Relaxed surfaces of AgYO2 (R-3m)

Miller indices refer to the conventional cell with roughly a = 3.5 Å, c = 18.4 Å. A slab's termination, or an adsorbate's site, needn't be the most stable one. Unless it was free, the lattice is the bulk crystal's, which may come from another functional.

A (0001) slab (6 Ag, 12 O and 6 Y atoms), relaxed in r2SCAN:
24
Lattice="3.5044 0 0 0 6.0698 0 0 0 33.919" pbc="T T F"
Ag 0 1.862 8.395
O 1.752 2.964 9.59
O 0 0.074 9.778
Y 0 4.08 10.627
Y 1.752 1.003 10.907
O 0 2.12 11.828
O 1.752 4.988 11.772
Ag 1.752 4.96 13.841
Ag 0 2.132 13.876
O 0 2.024 15.925
O 1.752 5.057 15.907
Y 0 0 16.959
Y 1.752 3.035 16.959
O 1.752 1.013 18.012
O 0 4.046 17.994
Ag 0 3.938 20.043
Ag 1.752 1.109 20.078
O 1.752 1.081 22.146
O 0 3.95 22.091
Y 1.752 5.067 23.012
Y 0 1.99 23.292
O 0 5.996 24.141
O 1.752 3.105 24.329
Ag 0 4.208 25.524

A (01-12) slab (7 Ag, 14 O and 7 Y atoms), relaxed in r2SCAN with the first 10 atoms held:
28
Lattice="3.5044 0 0 0 6.5278 0 0 0 33.8889" pbc="T T F"
Ag 0 2.765 14.059
Y 1.752 6.029 14.059
O 0 4.723 14.697
O 1.752 6.395 16.306
Ag 1.752 1.825 16.944
Y 0 5.088 16.944
O 1.752 3.782 17.583
O 0 5.454 19.192
Ag 0 0.884 19.83
Y 1.752 4.148 19.83
O 0 2.695 7.812
Y 1.752 1.561 8.394
Ag 0 4.633 8.44
O 0 0.111 8.895
O 1.752 1.716 10.574
Y 0 0.37 11.154
Ag 1.752 3.678 11.201
O 1.752 5.634 11.824
O 0 0.804 13.402
O 0 2.845 20.487
O 1.752 4.543 22.064
Y 0 3.279 22.735
Ag 1.752 6.499 22.688
O 1.752 1.933 23.315
O 0 3.538 24.994
Ag 0 5.544 25.449
Y 1.752 2.088 25.495
O 0 0.954 26.077
